Tetragonal K5CuO2Te from first principles

This crystal was built from Na5CuO2Te (P4/mmm; itself a constructed crystal) by replacing Na by K.

The geometry is from PBEsol (VASP, 520 eV cutoff) under symmetry constraints. Single-point runs followed with the hybrid HSE06 (VASP). Values from the machine-learned potential MACE-MPA-0 follow a separate relaxation.

Computing times, on virtual CPUs of a shared AMD EPYC server
Method | k-points | One run
PBEsol (VASP) | 6×6×3 | 4 min on 1 CPU
r2SCAN (VASP) | 6×6×3 | 3.1 min on 6 CPUs
DD-PBE0 (VASP) | 3×3×2 | 2.1 min on 12 CPUs
HSE06 (VASP) | 3×3×2 | 2.7 min on 16 CPUs
MACE-MPA-0 | n/a | 1.2 s on 1 CPU
One run is the wall time to compute the 9-atom cell from scratch, at fixed geometry with those k-points, plus any analysis of its bands, orbitals and charges, which differs between methods. One run of DD-PBE0 (VASP) leaves out the run for its permittivity.

Spin-orbit coupling is left out of the properties listed below, though the crystal holds Te.

The crystal is tetragonal (P4/mmm). Its primitive cell in JSON:
{"lattice_angstrom": [[5.3447, 0.0, 0.0], [0.0, 0.0, -5.3447], [0.0, 8.886, 0.0]], "species": ["O", "O", "K", "K", "K", "K", "K", "Cu", "Te"], "fractional": [[0.0, 0.0, 0.2986], [0.0, 0.0, 0.7014], [0.0, 0.0, 0.0], [0.0, 0.5, 0.2664], [0.0, 0.5, 0.7336], [0.5, 0.0, 0.2664], [0.5, 0.0, 0.7336], [0.0, 0.0, 0.5], [0.5, 0.5, 0.0]]}

At 0 K, PBEsol finds no imaginary vibration at the zone centre.

Band gap (eV): PBEsol gives 1.12, HSE06 gives 2.57
Formation energy (eV/atom): PBEsol gives −1.097, MACE-MPA-0 gives −1.154
Volume per atom (Å³): PBEsol gives 28.20, MACE-MPA-0 gives 29.49
Bulk modulus (GPa): PBEsol gives 25, MACE-MPA-0 gives 23

In PBEsol the gap is nearly direct; the valence edge is mainly Cu d and O p. The hybrid DD-PBE0 in the program VASP disagrees on the band gap, giving 3.60 eV.